Relaxed structures from a DFT study of an O vacancy near the interface of amorphous ZrO2 on amorphous Al2O3

They can include metastable forms and reference structures, such as a clean host or a free molecule. Learned potentials proposed many of the starting structures, and made any amorphous part.

A periodic cell (Al52O157Zr40, charge +1, net moment 1 μB), relaxed in r2SCAN:
249
Lattice="11 0 0 0 11 0 0 0 23.5601" pbc="T T T"
O 0.708 4.468 0.086
Zr 0.068 6.569 0.089
O 3.712 5.241 0.442
O 7.307 7.336 0.433
Zr 4.567 2.315 0.454
O 9.666 3.053 0.509
Zr 1.334 9.433 0.545
Zr 4.83 9.652 0.634
Zr 8.138 1.802 0.81
O 10.334 8.346 1.095
Zr 8.272 8.925 1.086
O 1.833 7.446 1.165
O 4.526 7.585 1.189
O 8.688 10.984 1.469
O 7.465 4.994 1.567
O 0.921 1.848 1.652
O 6.449 9.76 1.699
Zr 5.362 5.707 1.867
O 3.254 9.806 1.897
O 4.116 1.232 1.992
O 5.047 3.678 2.003
O 10.271 5.853 2.11
Zr 0.005 3.822 2.151
O 6.878 1.573 2.533
O 0.959 9.689 2.581
Zr 2.143 0.577 2.788
Zr 3.019 7.974 3.026
O 1.634 4.269 3.055
Zr 10.724 7.958 3.148
O 8.599 8.931 3.144
O 3.955 6.192 3.31
O 6.666 6.684 3.344
Zr 8.278 5.319 3.41
Zr 7.445 10.801 3.397
Zr 5.152 2.396 3.627
O 9.492 3.56 3.554
O 1.42 6.985 3.79
O 3.347 1.528 4.202
O 6.954 3.924 4.238
O 9.033 0.681 4.314
O 9.423 6.9 4.42
O 6.151 9.621 4.445
O 0.995 0.757 4.476
O 4.375 3.984 4.643
Zr 2.603 5.111 4.582
O 3.458 8.833 4.757
Zr 7.469 7.952 4.872
O 0.001 8.883 5.017
O 6.458 1.483 5.141
Zr 8.364 2.501 5.085
O 1.832 3.454 5.641
Zr 10.464 10.777 5.551
O 7.491 5.989 5.721
O 8.607 9.476 5.741
Zr 2.33 1.438 6.013
Zr 5.744 4.836 5.973
Zr 4.746 9.492 6.121
O 1.501 5.978 6.18
Zr 10.764 7.164 6.223
O 4.158 0.445 6.343
O 10.09 2.007 6.301
O 10.11 5.166 6.336
O 4.079 6.048 6.351
O 6.458 8.339 6.629
O 7.689 3.43 6.766
O 1.309 10.856 6.793
O 4.838 3.298 7.163
Zr 0.694 4.116 7.191
Zr 5.772 1.451 7.407
O 1.052 8.096 7.538
O 7.805 0.801 7.554
Zr 8.422 5.209 7.59
Zr 7.808 9.685 7.597
O 9.942 10.479 7.604
O 9.321 7.309 7.736
Zr 2.799 6.909 7.751
O 1.577 2.342 7.916
O 3.717 8.771 7.874
O 5.831 10.389 7.929
O 6.353 5.338 7.958
Zr 9.55 1.619 8.26
O 9.981 3.733 8.462
Zr 0.749 9.902 8.506
O 1.491 5.422 8.557
O 3.995 1.036 8.909
Zr 5.07 4.211 9.034
O 6.189 2.432 9.204
O 4.077 6.064 9.395
O 0.025 0.768 9.535
O 8.393 9.303 9.51
Zr 4.32 10.063 9.512
O 8.552 5.573 9.613
Zr 2.246 1.796 9.8
O 3.198 3.671 9.786
O 2.213 10.443 9.842
Zr 9.464 7.442 9.953
O 8.914 2.147 10.135
O 5.788 8.506 10.116
O 0.046 8.736 10.084
O 2.284 7.421 10.226
Zr 2.089 5.343 10.511
O 0.814 3.695 10.648
Zr 9.595 4.035 10.632
O 5.815 10.955 10.697
Zr 5.629 1.9 11.105
O 5.594 4.061 11.064
O 10.665 6.065 11.091
Zr 4.5 7.271 11.055
Zr 7.273 9.624 11.203
O 3.689 9.104 11.446
Zr 10.186 0.836 11.477
O 3.709 1.644 11.461
O 8.456 7.862 11.623
Zr 1.572 8.951 11.589
O 1.292 1.426 11.771
O 8.214 0.329 11.95
O 8.247 4.453 12.156
O 3.258 5.939 12.184
O 6.182 6.572 12.2
O 10.171 2.717 12.279
Al 6.526 4.837 12.279
O 10.957 10.101 12.313
Al 0.883 3.158 12.374
Al 2.75 1.219 12.914
O 6.481 2.117 12.932
Al 10.784 6.279 12.875
O 1.151 7.456 13.013
Al 7.554 7.352 13.137
O 0.703 4.784 13.189
O 6.947 9.102 13.176
O 2.124 10.465 13.403
Al 8.116 1.343 13.525
O 2.225 2.891 13.549
O 9.118 6.312 13.684
O 4.269 0.631 13.799
Al 2.778 6.593 13.801
O 9.819 0.739 13.863
O 6.619 4.625 14.041
Al 8.407 4.55 14.134
O 3.576 8.192 14.143
Al 0.328 10.674 14.068
Al 5.627 1.537 14.394
Al 3.597 10.014 14.422
O 8.64 2.819 14.471
O 7.028 0.474 14.727
O 4.393 5.868 14.661
Al 1.531 4.08 14.826
Al 6.861 9.705 14.844
O 6.786 7.311 14.909
O 0.854 1.188 15.088
Al 10.218 2.111 15.098
O 1.96 5.821 15.227
Al 4.926 7.533 15.189
Al 5.407 4.614 15.303
O 10.817 9.628 15.39
O 10.83 3.822 15.459
O 5.198 9.497 15.462
O 5.218 2.811 15.564
O 8.229 9.178 15.828
O 3.09 10.808 15.937
O 8.421 5.201 15.958
Al 8.204 7.306 16.089
Al 2.202 1.334 16.209
O 2.395 3.193 16.156
O 9.981 7.059 16.36
O 9.628 1.204 16.511
Al 10.233 5.17 16.578
Al 9.324 10.404 16.55
Al 0.055 8.43 16.658
O 4.335 7.359 16.855
Al 2.257 6.223 16.969
O 5.862 4.88 17.053
Al 4.374 10.292 17.157
Al 5.502 2.402 17.329
O 1.624 7.888 17.298
O 5.292 0.734 17.497
O 7.244 2.826 17.541
Al 7.652 4.626 17.491
O 0.72 5.448 17.494
O 7.36 7.188 17.678
Al 8.508 1.636 17.77
O 10.349 9.656 17.806
O 2.501 1.543 17.914
Al 2.522 3.387 17.941
O 8.035 10.951 17.859
Al 5.622 7.635 17.998
O 9.565 4.338 18.078
O 3.196 5.177 18.077
O 5.549 9.352 18.224
O 2.977 10.041 18.346
O 4.403 3.166 18.59
Al 4.92 4.986 18.623
Al 2.141 8.621 18.824
Al 6.896 10.221 18.949
O 1.146 3.506 19.114
Al 0.124 5.008 19.167
O 7.593 5.098 19.232
O 9.119 2.054 19.344
Al 2.712 0.473 19.387
O 5.354 6.583 19.361
Al 10.717 10.334 19.395
Al 7.978 6.95 19.452
O 9.711 6.854 19.55
O 0.885 0.584 19.693
Al 8.789 3.835 19.771
O 7.603 8.829 19.796
O 0.71 8.949 19.822
O 1.121 6.223 20.059
O 3.088 7.873 20.078
Al 1.004 2.247 20.335
O 6.724 0.387 20.366
O 2.759 1.936 20.457
Al 3.973 3.188 20.51
O 5.349 4.426 20.455
Al 10.979 7.502 20.512
O 9.511 10.78 20.574
O 10.219 4.307 20.701
O 3.866 10.575 20.67
Al 8.304 1.262 20.758
Al 2.679 6.261 20.894
O 7.854 3.041 21.104
O 2.939 4.471 21.247
Al 5.729 6.056 21.17
O 7.296 6.908 21.215
Al 3.98 8.832 21.302
Al 5.243 0.394 21.436
Al 7.282 8.647 21.531
O 5.057 2.238 21.555
Al 6.366 3.465 21.853
O 4.299 6.895 21.879
O 0.33 2.402 21.997
O 5.653 9.251 21.987
O 10.917 7.948 22.212
Al 9.679 10.627 22.314
O 8.597 1.009 22.521
Al 10.284 3.871 22.496
O 1.924 6.296 22.547
O 6.35 5.069 22.638
O 8.493 9.348 22.619
O 9.414 5.466 22.947
O 3.082 8.915 22.907
Al 2.429 4.463 23.005
O 0.268 10.943 23.085
O 4.982 0.395 23.207
O 2.658 2.646 23.329
Al 1.092 1.609 23.43
O 6.554 2.643 23.484
Al 7.76 5.727 23.491
Al 3.305 6.989 23.52

A periodic cell (Al52O157Zr40, charge +2), relaxed in r2SCAN:
249
Lattice="11 0 0 0 11 0 0 0 23.5601" pbc="T T T"
O 6.494 2.648 0.002
Al 3.269 7.039 0.06
O 0.703 4.47 0.162
Zr 0.03 6.532 0.164
Zr 1.131 9.418 0.316
O 2.315 0.12 0.526
O 9.592 3.076 0.508
O 7.08 7.259 0.521
Zr 4.549 2.274 0.628
O 3.717 5.318 0.554
Zr 8.119 1.759 0.775
Zr 4.56 9.772 0.928
O 10.144 8.273 1.065
Zr 8.073 8.905 1.087
O 1.691 7.524 1.27
O 4.413 7.662 1.359
O 7.52 5.015 1.546
O 8.64 10.929 1.479
O 0.818 1.865 1.659
O 6.343 9.778 1.746
Zr 5.43 5.78 1.835
O 5.172 3.719 2.053
Zr 0.048 3.759 2.142
O 10.265 5.852 2.131
O 0.81 9.804 2.396
O 3.986 1.444 2.47
O 6.931 1.535 2.515
O 3.435 9.832 2.575
Zr 2.035 0.487 2.705
Zr 10.707 8.024 3.061
O 8.566 8.918 3.128
O 1.616 4.188 3.197
Zr 3.04 7.882 3.223
Zr 8.352 5.36 3.33
O 3.986 6.085 3.393
O 6.701 6.692 3.372
O 9.541 3.61 3.546
Zr 7.611 10.8 3.493
Zr 5.451 2.464 3.655
O 1.321 7.047 3.897
O 9.292 0.794 4.192
O 7.014 3.929 4.217
O 9.433 6.962 4.412
O 6.141 9.596 4.409
O 1.407 0.805 4.563
O 4.411 3.786 4.724
Zr 2.699 4.965 4.653
Zr 7.5 7.967 4.877
O 10.983 8.987 4.971
O 6.773 1.414 5.099
Zr 8.569 2.559 5.077
O 3.519 8.466 5.077
Zr 10.658 10.886 5.506
O 8.527 9.733 5.602
O 7.499 6.025 5.767
O 4.337 0.647 5.857
O 2.034 3.35 5.88
Zr 5.814 4.82 5.997
Zr 4.848 9.567 6.039
Zr 10.874 7.145 6.088
O 1.555 5.909 6.152
O 10.182 2.078 6.29
O 10.126 5.136 6.252
O 4.117 5.919 6.399
Zr 2.578 1.452 6.547
O 7.611 3.417 6.728
O 6.534 8.424 6.651
O 1.429 10.873 6.874
O 4.851 3.267 7.173
Zr 0.674 4.158 7.195
Zr 6.023 1.581 7.276
O 1.126 8.098 7.446
Zr 7.871 9.815 7.537
O 10.046 10.483 7.517
Zr 8.45 5.258 7.582
O 7.969 0.893 7.666
Zr 2.875 6.933 7.694
O 9.417 7.29 7.657
O 5.83 10.572 7.785
O 3.806 8.8 7.903
O 6.378 5.284 7.984
O 1.204 2.329 8.087
Zr 9.777 1.66 8.312
O 3.574 1.02 8.46
O 9.94 3.824 8.454
O 1.488 5.485 8.54
Zr 0.755 9.82 8.53
Zr 5.039 4.181 9.048
O 6.086 2.353 9.208
O 4.069 6.055 9.396
O 8.394 9.316 9.455
Zr 4.279 10.092 9.469
O 0.001 0.633 9.638
O 8.532 5.627 9.605
O 3.152 3.641 9.732
Zr 2.137 1.803 9.858
Zr 9.447 7.46 9.928
O 2.202 10.421 9.874
O 8.994 2.175 10.126
O 5.756 8.543 10.081
O 0.06 8.692 10.093
O 2.311 7.454 10.254
Zr 2.086 5.368 10.485
O 5.819 10.994 10.522
O 0.815 3.708 10.668
Zr 9.58 4.088 10.659
O 5.582 4.016 11.076
O 10.641 6.062 11.102
Zr 4.47 7.306 11.055
Zr 5.707 1.881 11.175
Zr 7.24 9.633 11.151
O 3.743 1.536 11.351
O 3.706 9.154 11.441
Zr 10.124 0.861 11.547
O 8.43 7.894 11.59
Zr 1.576 8.977 11.626
O 1.287 1.447 11.799
O 8.107 0.411 11.935
O 8.207 4.45 12.144
O 3.245 5.938 12.173
O 6.162 6.581 12.178
O 10.169 2.757 12.309
Al 6.488 4.845 12.296
O 10.933 10.114 12.324
Al 0.881 3.189 12.405
Al 2.77 1.225 12.889
Al 10.774 6.288 12.888
O 6.442 2.156 13.025
O 1.138 7.461 13.017
Al 7.534 7.372 13.117
O 6.928 9.13 13.137
O 0.7 4.8 13.226
O 2.112 10.473 13.394
O 2.253 2.904 13.544
Al 8.067 1.359 13.578
O 9.093 6.322 13.67
O 4.255 0.638 13.798
Al 2.763 6.578 13.809
O 9.783 0.75 13.853
O 6.605 4.662 14.059
O 3.546 8.191 14.128
Al 0.31 10.684 14.084
Al 8.387 4.573 14.166
Al 3.574 10.013 14.429
Al 5.591 1.528 14.473
O 8.624 2.839 14.491
O 4.38 5.877 14.655
O 7.002 0.458 14.755
Al 6.836 9.678 14.838
Al 1.528 4.082 14.863
O 6.769 7.355 14.899
O 0.824 1.204 15.089
Al 10.196 2.13 15.118
Al 4.895 7.546 15.193
Al 5.39 4.632 15.327
O 1.956 5.823 15.26
O 5.162 9.493 15.443
O 10.804 9.637 15.402
O 10.819 3.835 15.496
O 5.189 2.842 15.588
O 8.21 9.179 15.836
O 3.042 10.793 15.946
O 8.408 5.22 15.982
Al 8.189 7.313 16.105
Al 2.162 1.325 16.24
O 2.373 3.178 16.187
O 9.97 7.075 16.384
O 9.586 1.207 16.512
Al 10.226 5.189 16.621
Al 9.289 10.406 16.571
Al 0.048 8.447 16.683
O 4.31 7.349 16.862
Al 2.252 6.238 17.005
O 5.834 4.896 17.084
Al 4.329 10.303 17.171
Al 5.476 2.421 17.349
O 1.615 7.907 17.339
O 5.269 0.745 17.413
Al 7.626 4.664 17.528
O 0.705 5.481 17.549
O 7.219 2.852 17.55
O 7.343 7.161 17.695
Al 8.461 1.638 17.771
O 10.328 9.673 17.821
O 7.996 10.95 17.87
O 2.455 1.524 17.95
Al 2.511 3.37 17.978
Al 5.597 7.623 18.017
O 9.55 4.38 18.13
O 3.172 5.171 18.107
O 5.513 9.35 18.2
O 2.969 10.055 18.403
O 4.375 3.151 18.615
Al 4.886 4.973 18.661
Al 2.124 8.636 18.875
Al 6.847 10.214 18.951
O 1.138 3.512 19.149
Al 0.122 5.002 19.217
O 9.057 2.053 19.349
O 7.572 5.104 19.284
O 5.324 6.577 19.393
Al 10.669 10.351 19.418
Al 2.658 0.475 19.456
Al 7.943 6.944 19.505
O 9.665 6.898 19.714
O 0.825 0.606 19.752
Al 8.758 3.824 19.811
O 7.512 8.793 19.791
O 0.676 8.971 19.847
O 1.075 6.214 20.169
O 3.037 7.877 20.156
O 6.632 0.378 20.351
Al 0.97 2.273 20.395
O 2.72 1.95 20.499
O 5.313 4.404 20.483
Al 3.95 3.169 20.582
Al 10.983 7.544 20.606
O 9.404 10.752 20.554
Al 8.2 1.253 20.731
O 10.218 4.221 20.746
O 3.747 10.585 20.795
Al 2.652 6.263 20.98
O 7.797 3.027 21.127
Al 5.678 6.033 21.207
O 2.935 4.479 21.331
O 7.241 6.901 21.294
Al 3.936 8.834 21.388
Al 7.17 8.653 21.514
Al 5.206 0.313 21.555
O 5.02 2.188 21.622
Al 6.315 3.42 21.91
O 4.284 6.906 21.944
O 5.6 9.35 21.953
O 0.416 2.39 22.101
O 0.092 8.071 22.318
Al 9.512 10.58 22.294
O 8.419 0.944 22.497
Al 10.309 3.83 22.544
O 8.405 9.249 22.623
O 6.3 5.035 22.667
O 1.916 6.29 22.65
O 9.412 5.507 22.933
O 3.063 8.844 23.024
Al 2.459 4.495 23.096
O 0.038 10.926 23.061
O 5.008 0.412 23.393
Al 7.726 5.752 23.428
Al 1.232 1.478 23.466
O 2.733 2.737 23.473

A periodic cell (Al52O157Zr40, charge +2), relaxed in r2SCAN:
249
Lattice="11 0 0 0 11 0 0 0 23.5601" pbc="T T T"
O 0.74 4.394 0.062
Zr 0.088 6.463 0.096
O 3.739 5.213 0.41
Zr 1.298 9.293 0.439
Zr 4.58 2.335 0.494
O 9.792 2.948 0.504
O 7.285 7.289 0.508
Zr 4.856 9.622 0.497
Zr 8.165 1.812 0.829
O 1.833 7.398 1.08
O 10.313 8.256 1.1
Zr 8.268 8.888 1.102
O 4.479 7.608 1.168
O 8.684 10.975 1.485
O 7.522 4.933 1.575
O 3.104 9.948 1.554
O 1.078 1.697 1.656
O 6.419 9.755 1.66
Zr 5.36 5.731 1.884
O 5.077 3.709 2.021
O 4.184 1.248 2.058
O 10.384 5.773 2.075
Zr 0.043 3.789 2.191
O 1.013 9.576 2.514
O 6.95 1.635 2.581
Zr 2.245 0.544 2.885
Zr 3.011 8.042 2.922
O 1.673 4.239 3.054
Zr 10.758 7.896 3.147
O 8.579 8.925 3.16
O 3.958 6.267 3.297
O 6.661 6.628 3.345
Zr 7.437 10.808 3.34
Zr 8.26 5.245 3.44
O 9.503 3.497 3.567
Zr 5.164 2.454 3.679
O 1.497 6.972 3.701
O 3.326 1.617 4.242
O 6.957 3.913 4.307
O 9.426 6.825 4.351
O 8.943 0.527 4.506
O 1.009 0.724 4.496
O 3.507 9.137 4.487
O 6.252 9.665 4.498
O 4.364 4.062 4.633
Zr 2.574 5.193 4.592
Zr 7.452 7.924 4.868
O 0.085 8.855 4.945
O 6.394 1.526 5.189
Zr 8.345 2.455 5.158
O 1.818 3.511 5.643
Zr 10.536 10.703 5.573
O 7.457 6 5.764
O 8.831 9.015 5.944
Zr 5.673 4.912 6.004
Zr 2.311 1.486 6.072
O 1.382 6.057 6.146
Zr 4.704 9.518 6.111
O 4.128 0.463 6.329
O 10.112 2.066 6.314
O 3.989 6.117 6.315
Zr 10.54 7.243 6.282
O 10.014 5.213 6.372
O 6.393 8.353 6.606
O 7.705 3.368 6.844
O 1.304 10.868 6.829
O 4.803 3.321 7.157
Zr 0.621 4.151 7.151
Zr 5.745 1.458 7.393
O 7.782 0.766 7.495
O 0.913 8.128 7.551
Zr 7.789 9.651 7.619
O 9.915 10.515 7.597
Zr 8.366 5.177 7.676
Zr 2.666 6.939 7.749
O 3.63 8.802 7.803
O 1.554 2.385 7.91
O 9.236 7.229 7.891
O 5.788 10.387 7.902
O 6.295 5.341 7.976
Zr 9.499 1.641 8.251
O 9.952 3.751 8.491
O 1.446 5.41 8.538
Zr 0.699 9.926 8.56
O 3.925 1.022 8.864
Zr 5.018 4.194 9.057
O 6.142 2.414 9.207
O 4.033 6.06 9.379
O 10.998 0.797 9.53
O 8.351 9.322 9.514
Zr 4.283 10.063 9.495
O 8.474 5.531 9.702
Zr 2.218 1.809 9.794
O 3.158 3.682 9.799
O 2.182 10.442 9.869
Zr 9.434 7.414 10.007
O 8.871 2.139 10.141
O 5.764 8.507 10.085
O 10.99 8.76 10.119
O 2.227 7.433 10.154
Zr 2.047 5.36 10.5
O 0.785 3.704 10.659
Zr 9.571 4.014 10.661
O 5.78 10.956 10.67
Zr 4.503 7.251 11.028
Zr 5.643 1.896 11.131
O 5.583 4.054 11.077
O 10.65 6.068 11.109
Zr 7.23 9.633 11.216
O 3.711 1.653 11.435
O 3.671 9.073 11.426
Zr 10.172 0.822 11.486
O 8.416 7.882 11.645
Zr 1.557 8.945 11.595
O 1.287 1.427 11.765
O 8.194 0.323 11.967
O 8.244 4.441 12.202
O 3.226 5.966 12.161
O 6.166 6.563 12.204
O 10.16 2.694 12.289
Al 6.52 4.827 12.3
O 10.962 10.109 12.33
Al 0.874 3.153 12.378
Al 2.757 1.22 12.893
Al 10.771 6.278 12.898
O 6.497 2.13 12.951
O 1.14 7.455 13.016
O 0.683 4.777 13.2
Al 7.527 7.354 13.152
O 6.899 9.105 13.184
O 2.135 10.469 13.406
O 2.23 2.892 13.54
Al 8.124 1.345 13.551
O 9.104 6.327 13.7
O 4.296 0.625 13.751
Al 2.775 6.601 13.794
O 9.819 0.733 13.882
O 6.611 4.614 14.066
O 3.582 8.195 14.145
Al 0.338 10.68 14.08
Al 8.402 4.545 14.157
Al 5.632 1.533 14.394
Al 3.617 10.022 14.41
O 8.649 2.817 14.5
O 4.392 5.85 14.65
O 7.027 0.473 14.747
Al 1.536 4.089 14.82
O 6.784 7.311 14.92
Al 6.864 9.702 14.856
O 0.868 1.194 15.089
Al 10.229 2.111 15.115
O 1.965 5.829 15.22
Al 4.925 7.518 15.182
Al 5.397 4.594 15.322
O 10.833 9.633 15.401
O 10.847 3.818 15.476
O 5.201 9.496 15.476
O 5.228 2.772 15.605
O 8.241 9.176 15.83
O 3.158 10.87 15.919
O 8.442 5.2 15.972
O 2.421 3.214 16.142
Al 8.224 7.3 16.084
Al 2.226 1.362 16.19
O 10 7.054 16.368
O 9.658 1.202 16.533
Al 10.264 5.176 16.585
Al 9.336 10.401 16.566
Al 0.069 8.427 16.658
O 4.326 7.318 16.846
Al 2.307 6.235 16.959
O 5.881 4.886 17.058
Al 4.398 10.293 17.149
O 1.639 7.889 17.284
Al 5.542 2.367 17.364
Al 7.669 4.651 17.508
O 0.764 5.449 17.493
O 5.362 0.693 17.64
O 7.273 2.838 17.568
O 7.383 7.179 17.676
Al 8.539 1.643 17.787
O 10.36 9.638 17.818
O 2.549 1.556 17.893
Al 2.556 3.398 17.924
O 8.054 10.961 17.873
Al 5.634 7.609 17.976
O 9.607 4.369 18.104
O 3.221 5.176 18.094
O 5.538 9.316 18.194
O 2.985 10.038 18.31
O 4.432 3.162 18.587
Al 4.948 4.98 18.625
Al 2.157 8.62 18.802
Al 6.828 10.283 18.91
O 1.188 3.494 19.106
Al 0.181 4.987 19.158
Al 2.741 0.464 19.347
O 7.633 5.121 19.255
O 9.136 2.065 19.367
O 5.391 6.574 19.355
Al 10.737 10.325 19.395
Al 7.983 7 19.465
O 0.912 0.581 19.644
O 9.695 7 19.671
Al 8.822 3.855 19.784
O 7.542 8.88 19.781
O 0.766 8.973 19.847
O 3.124 7.838 20.018
O 1.12 6.239 20.055
Al 1.049 2.221 20.302
O 6.739 0.408 20.396
O 2.802 1.904 20.447
O 5.395 4.415 20.443
Al 4.009 3.176 20.481
Al 0.035 7.548 20.573
O 3.918 10.549 20.627
O 9.562 10.777 20.608
O 10.258 4.342 20.694
Al 8.34 1.256 20.781
Al 2.703 6.23 20.844
O 7.934 3.059 21.169
O 2.963 4.443 21.201
Al 5.769 6.046 21.153
O 7.304 6.943 21.234
Al 4 8.803 21.238
Al 5.228 0.448 21.418
Al 7.302 8.684 21.508
O 5.084 2.261 21.554
O 4.316 6.86 21.84
O 0.323 2.382 21.935
Al 6.402 3.461 21.857
O 5.655 9.217 22.025
O 0.104 8.028 22.31
Al 9.722 10.622 22.346
Al 10.283 3.837 22.455
O 1.936 6.222 22.507
O 8.623 0.987 22.55
O 6.377 5.061 22.635
O 8.532 9.32 22.635
O 3.062 8.847 22.809
Al 2.46 4.432 22.959
O 9.42 5.427 22.955
O 0.352 10.956 23.131
O 4.922 0.421 23.186
O 2.67 2.614 23.31
Al 1.041 1.706 23.423
O 6.567 2.62 23.498
Al 7.766 5.701 23.515
Al 3.325 6.946 23.452

A periodic cell (Al52O157Zr40, charge -1, net moment 1 μB), relaxed in r2SCAN:
249
Lattice="11 0 0 0 11 0 0 0 23.5601" pbc="T T T"
O 0.7 4.515 0.087
Zr 0.016 6.595 0.114
Al 3.263 7.14 0.088
Zr 4.621 2.232 0.407
O 6.997 7.231 0.434
O 9.616 3.064 0.509
O 3.704 5.41 0.537
Zr 1.162 9.496 0.468
Zr 8.139 1.74 0.819
O 10.167 8.355 1.016
Zr 4.526 9.943 1.045
Zr 8.049 8.79 1.145
O 1.708 7.542 1.261
O 4.388 7.758 1.398
O 8.599 10.905 1.438
O 0.879 1.93 1.628
O 7.408 4.983 1.55
O 6.329 9.789 1.793
O 4.261 1.046 1.948
Zr 5.351 5.8 1.864
O 4.984 3.656 1.968
Zr 10.995 3.815 2.127
O 10.268 5.845 2.093
O 0.773 9.85 2.426
O 6.924 1.609 2.559
Zr 2.076 0.59 2.743
O 3.312 9.841 2.66
Zr 10.555 8.026 3.048
O 1.631 4.279 3.053
Zr 2.925 7.918 3.242
O 8.528 9.021 3.199
Zr 8.339 5.404 3.308
O 3.921 6.152 3.361
O 6.651 6.743 3.352
Zr 7.412 10.793 3.449
O 9.496 3.597 3.535
Zr 5.177 2.405 3.58
O 1.226 7.024 3.93
O 3.332 1.577 4.125
O 9.051 0.756 4.237
O 6.941 3.962 4.193
O 9.386 6.957 4.431
O 0.979 0.769 4.471
O 6.052 9.589 4.488
Zr 2.638 5 4.579
O 4.399 3.935 4.681
Zr 7.452 7.958 4.895
Zr 8.36 2.555 5.006
O 10.924 8.968 4.979
O 6.472 1.487 5.147
O 3.416 8.412 5.147
Zr 10.417 10.831 5.515
O 1.81 3.405 5.641
O 7.494 6.021 5.745
O 8.488 9.65 5.69
Zr 2.345 1.421 5.959
Zr 5.835 4.764 5.966
Zr 10.926 7.156 6.051
O 1.608 5.917 6.175
Zr 4.761 9.455 6.155
O 4.157 0.425 6.312
O 10.058 2.014 6.286
O 10.187 5.182 6.294
O 4.176 5.935 6.464
O 7.699 3.489 6.703
O 6.49 8.334 6.686
O 1.319 10.867 6.778
O 4.851 3.269 7.179
Zr 0.728 4.13 7.205
Zr 5.772 1.441 7.402
Zr 8.485 5.28 7.544
O 1.108 8.095 7.459
O 7.802 0.829 7.621
Zr 7.815 9.714 7.593
O 9.945 10.484 7.588
Zr 2.886 6.904 7.684
O 9.383 7.331 7.676
O 1.578 2.338 7.92
O 5.83 10.392 7.947
O 6.425 5.308 7.991
O 3.758 8.757 7.983
Zr 9.572 1.63 8.241
O 10.005 3.758 8.442
Zr 0.765 9.881 8.448
O 1.536 5.458 8.554
O 3.999 1.036 8.915
Zr 5.092 4.231 9.012
O 6.187 2.437 9.207
O 4.089 6.075 9.427
O 0.029 0.762 9.527
O 8.415 9.31 9.51
Zr 4.324 10.074 9.542
O 8.592 5.602 9.587
Zr 2.246 1.788 9.786
O 3.212 3.658 9.794
O 2.205 10.438 9.833
Zr 9.486 7.461 9.907
O 8.939 2.175 10.123
O 0.076 8.728 10.051
O 5.798 8.511 10.161
O 2.297 7.422 10.315
Zr 2.116 5.342 10.499
O 0.818 3.71 10.646
Zr 9.605 4.061 10.613
O 5.84 10.969 10.709
Zr 5.612 1.914 11.093
O 5.598 4.07 11.061
O 10.672 6.075 11.09
Zr 4.484 7.288 11.081
Zr 7.294 9.623 11.196
Zr 10.189 0.854 11.456
O 3.702 1.613 11.473
O 3.694 9.138 11.47
O 8.47 7.858 11.606
Zr 1.574 8.965 11.575
O 1.284 1.436 11.773
O 8.224 0.346 11.939
O 8.248 4.468 12.144
O 3.266 5.916 12.208
O 6.182 6.582 12.208
O 10.17 2.731 12.276
Al 6.527 4.85 12.27
O 10.939 10.104 12.3
Al 0.879 3.173 12.371
Al 2.734 1.221 12.923
O 6.46 2.107 12.932
Al 10.788 6.288 12.867
O 1.147 7.463 13.033
Al 7.568 7.357 13.123
O 0.691 4.787 13.205
O 6.976 9.106 13.176
O 2.108 10.463 13.396
Al 8.105 1.343 13.511
O 2.217 2.897 13.55
O 9.121 6.318 13.686
O 4.232 0.643 13.849
Al 2.759 6.588 13.807
O 9.808 0.739 13.865
O 6.623 4.638 14.032
Al 8.409 4.555 14.12
O 3.561 8.186 14.143
Al 0.311 10.668 14.056
Al 5.616 1.532 14.408
Al 3.572 10.005 14.427
O 8.635 2.823 14.458
O 7.027 0.47 14.718
O 4.386 5.876 14.675
Al 1.526 4.064 14.84
Al 6.858 9.703 14.842
O 6.781 7.312 14.907
O 0.847 1.18 15.08
Al 10.21 2.108 15.09
O 1.952 5.807 15.245
Al 4.92 7.542 15.191
Al 5.413 4.63 15.297
O 5.189 9.492 15.44
O 10.808 9.624 15.39
O 5.218 2.843 15.537
O 10.824 3.815 15.472
O 8.223 9.169 15.829
O 8.415 5.197 15.958
O 3.022 10.735 15.954
Al 8.195 7.297 16.088
Al 2.18 1.295 16.226
O 2.378 3.159 16.17
O 9.972 7.062 16.374
O 9.617 1.204 16.501
Al 9.32 10.403 16.54
Al 10.218 5.158 16.592
Al 0.05 8.436 16.675
O 4.339 7.386 16.86
Al 2.223 6.21 16.987
O 5.851 4.873 17.057
Al 4.351 10.274 17.157
O 5.242 0.746 17.33
Al 5.477 2.412 17.302
O 1.62 7.888 17.322
O 7.226 2.811 17.533
Al 7.639 4.609 17.492
O 0.687 5.461 17.521
O 7.352 7.157 17.678
Al 8.493 1.624 17.76
O 10.344 9.675 17.809
O 8.019 10.941 17.825
O 2.45 1.508 17.934
Al 2.511 3.351 17.962
Al 5.619 7.633 18.014
O 9.545 4.301 18.072
O 3.175 5.159 18.059
O 5.568 9.362 18.216
O 2.987 10.042 18.388
O 4.377 3.143 18.567
Al 4.887 4.967 18.624
Al 2.139 8.627 18.856
Al 6.947 10.169 18.95
O 1.125 3.511 19.123
Al 0.108 5.021 19.202
O 7.59 5.07 19.231
O 9.128 2.011 19.331
Al 2.67 0.476 19.443
O 5.303 6.574 19.36
Al 7.996 6.896 19.449
Al 10.683 10.336 19.426
O 9.741 6.745 19.547
O 0.842 0.591 19.746
O 7.69 8.773 19.747
Al 8.787 3.793 19.765
O 0.671 8.933 19.804
O 1.132 6.202 20.116
O 3.044 7.909 20.157
O 6.705 0.392 20.279
Al 0.961 2.273 20.38
O 5.311 4.412 20.424
O 2.717 1.984 20.457
Al 10.973 7.483 20.516
Al 3.945 3.197 20.576
O 9.44 10.721 20.586
Al 8.273 1.231 20.736
O 10.219 4.227 20.723
O 3.739 10.62 20.747
O 7.816 2.998 21.048
Al 2.674 6.306 20.992
Al 5.678 6.05 21.179
O 7.264 6.878 21.183
O 2.961 4.523 21.337
Al 5.269 0.257 21.436
Al 3.948 8.868 21.385
Al 7.239 8.616 21.466
O 5.041 2.196 21.571
O 5.654 9.332 21.672
Al 6.359 3.416 21.839
O 4.302 6.957 21.94
O 0.398 2.384 22.079
O 10.879 7.954 22.189
Al 9.518 10.537 22.349
O 8.489 0.961 22.496
Al 10.31 3.846 22.544
O 6.314 5.02 22.585
O 1.927 6.388 22.631
O 8.36 9.245 22.654
O 9.368 5.474 22.948
O 0.097 10.898 23.038
Al 2.462 4.542 23.105
O 3.1 8.983 23.053
O 5.088 0.324 23.211
O 2.741 2.756 23.402
Al 1.241 1.5 23.465
O 6.578 2.646 23.482
Al 7.691 5.694 23.476
